Relaxed surfaces of Pb4Re6O19 (I23)

Miller indices refer to the conventional cell with roughly a = 9.2 Å. A slab's termination, or an adsorbate's site, needn't be the most stable one. Unless it was free, the lattice is the bulk crystal's, which may come from another functional.

A (110) slab (38 O, 8 Pb and 12 Re atoms), relaxed in RPBE with the first 29 atoms held:
58
Lattice="8.1588 0 0 -2.7196 7.6922 0 0 0 27.5911" pbc="T T F"
Re 7.402 0.535 10.764
O -0.87 6.357 11.236
O 0.898 1.27 11.691
O 2.72 3.846 11.691
Pb 5.1 3.846 11.691
Pb 1.926 6.091 11.691
O 4.541 6.422 11.691
O 6.283 1.299 12.146
Re -1.963 7.157 12.618
Pb 1.926 2.724 13.635
O -0.358 7.604 13.638
O -1.876 5.514 13.669
O 4.541 2.558 13.922
O 0.898 5.134 13.922
O 7.8 0.281 13.972
Re 6.196 1.388 14.095
O -0.87 2.985 14.092
O 2.361 7.499 14.124
Re -0.757 4.699 15.022
Re 0.757 6.839 15.022
O 3.563 0.88 15.919
Re 4.682 2.458 15.949
O 5.824 4.021 15.951
O 6.337 1.288 16.122
O 3.104 3.602 16.071
O -0.898 6.404 16.122
O 0.384 3.915 16.374
O 1.85 6.043 16.406
Pb 4.646 6.57 16.409
O 1.474 4.654 5.814
O 5.361 1.922 7.072
Re 0.692 5.284 7.197
O -0.923 6.368 7.287
O -0.467 3.657 7.379
O 1.818 6.858 7.373
Re 4.708 0.723 8.434
Re 6.276 2.993 8.407
O 3.01 0.37 9.187
O 6.089 4.696 9.23
Re -0.884 6.31 9.228
O 4.51 2.537 9.346
O 0.773 5.209 9.257
O -2.37 7.445 9.47
O -0.78 2.238 9.709
O 3.095 7.645 9.684
Pb 1.934 2.699 9.779
Re 1.93 4.384 17.446
O 4.769 2.498 17.985
Pb 7.23 2.106 18.3
O 1.543 2.592 18.35
O 3.7 4.912 18.315
O 4.67 7.585 18.575
Pb -0.555 6.965 18.706
O 1.137 5.387 18.941
Re 3.277 2.882 19.05
O 3.269 1.059 19.594
Pb 3.16 6.371 19.96
O 3.35 3.661 20.623

A (110) slab with N added as an adsorbate (1 N, 38 O, 8 Pb and 12 Re atoms), relaxed in RPBE with the first 46 atoms held:
59
Lattice="8.1588 0 0 -2.7196 7.6922 0 0 0 27.5911" pbc="T T F"
O 1.474 4.654 4.564
O 5.361 1.922 5.822
Re 0.692 5.284 5.947
O -0.923 6.368 6.037
O -0.467 3.657 6.129
O 1.818 6.858 6.123
Re 4.708 0.723 7.184
Re 6.276 2.993 7.157
O 3.01 0.37 7.937
O 6.089 4.696 7.98
O 0.773 5.209 8.007
Re -0.884 6.31 7.978
O 4.51 2.537 8.096
O -2.37 7.445 8.22
O 3.095 7.645 8.434
O -0.78 2.238 8.459
Pb 1.934 2.699 8.529
Re 7.402 0.535 9.514
O -0.87 6.357 9.986
O 0.898 1.27 10.441
O 2.72 3.846 10.441
Pb 5.1 3.846 10.441
Pb 1.926 6.091 10.441
O 4.541 6.422 10.441
O 6.283 1.299 10.896
Re -1.963 7.157 11.368
Pb 1.926 2.724 12.385
O -1.876 5.514 12.419
O -0.358 7.604 12.388
O 7.8 0.281 12.722
O 4.541 2.558 12.672
O 0.898 5.134 12.672
Re 6.196 1.388 12.845
O -0.87 2.985 12.842
O 2.361 7.499 12.874
Re -0.757 4.699 13.772
Re 0.757 6.839 13.772
O 3.563 0.88 14.669
Re 4.682 2.458 14.699
O 5.824 4.021 14.701
O 3.104 3.602 14.821
O 6.337 1.288 14.872
O -0.898 6.404 14.872
O 0.384 3.915 15.124
O 1.85 6.043 15.156
Pb 4.646 6.57 15.159
Re 1.95 4.363 16.209
O 4.734 2.368 16.837
O 1.849 2.727 17.01
O 3.535 5.131 16.959
Pb -0.399 7.488 17.022
O -2.654 7.684 17.006
Pb -0.6 2.146 17.086
O 1.014 5.179 17.652
Re 4.529 2.287 18.66
Pb 2.842 5.775 19.017
O 3.729 0.757 19.095
N 6.142 2.153 19.24
O 3.769 3.68 19.524

A (110) slab (38 O, 8 Pb and 12 Re atoms), relaxed in RPBE with the first 46 atoms held:
58
Lattice="8.1588 0 0 -2.7196 7.6922 0 0 0 27.5911" pbc="T T F"
O 1.474 4.654 4.564
O 5.361 1.922 5.822
Re 0.692 5.284 5.947
O -0.923 6.368 6.037
O -0.467 3.657 6.129
O 1.818 6.858 6.123
Re 4.708 0.723 7.184
Re 6.276 2.993 7.157
O 3.01 0.37 7.937
O 6.089 4.696 7.98
O 0.773 5.209 8.007
Re -0.884 6.31 7.978
O 4.51 2.537 8.096
O -2.37 7.445 8.22
O 3.095 7.645 8.434
O -0.78 2.238 8.459
Pb 1.934 2.699 8.529
Re 7.402 0.535 9.514
O -0.87 6.357 9.986
O 0.898 1.27 10.441
O 2.72 3.846 10.441
Pb 5.1 3.846 10.441
Pb 1.926 6.091 10.441
O 4.541 6.422 10.441
O 6.283 1.299 10.896
Re -1.963 7.157 11.368
Pb 1.926 2.724 12.385
O -1.876 5.514 12.419
O -0.358 7.604 12.388
O 7.8 0.281 12.722
O 4.541 2.558 12.672
O 0.898 5.134 12.672
Re 6.196 1.388 12.845
O -0.87 2.985 12.842
O 2.361 7.499 12.874
Re -0.757 4.699 13.772
Re 0.757 6.839 13.772
O 3.563 0.88 14.669
Re 4.682 2.458 14.699
O 5.824 4.021 14.701
O 3.104 3.602 14.821
O 6.337 1.288 14.872
O -0.898 6.404 14.872
O 0.384 3.915 15.124
O 1.85 6.043 15.156
Pb 4.646 6.57 15.159
Re 1.972 4.382 16.19
O 4.652 2.306 16.701
O 0.134 0.107 16.902
Pb -0.565 2.221 16.965
O 1.818 2.729 16.995
O 3.566 5.103 17.015
Pb -0.342 7.583 16.963
O 1.023 5.195 17.675
Re 4.419 2.134 18.494
Pb 2.784 5.59 19.068
O 5.327 0.833 19.193
O 3.52 3.245 19.529
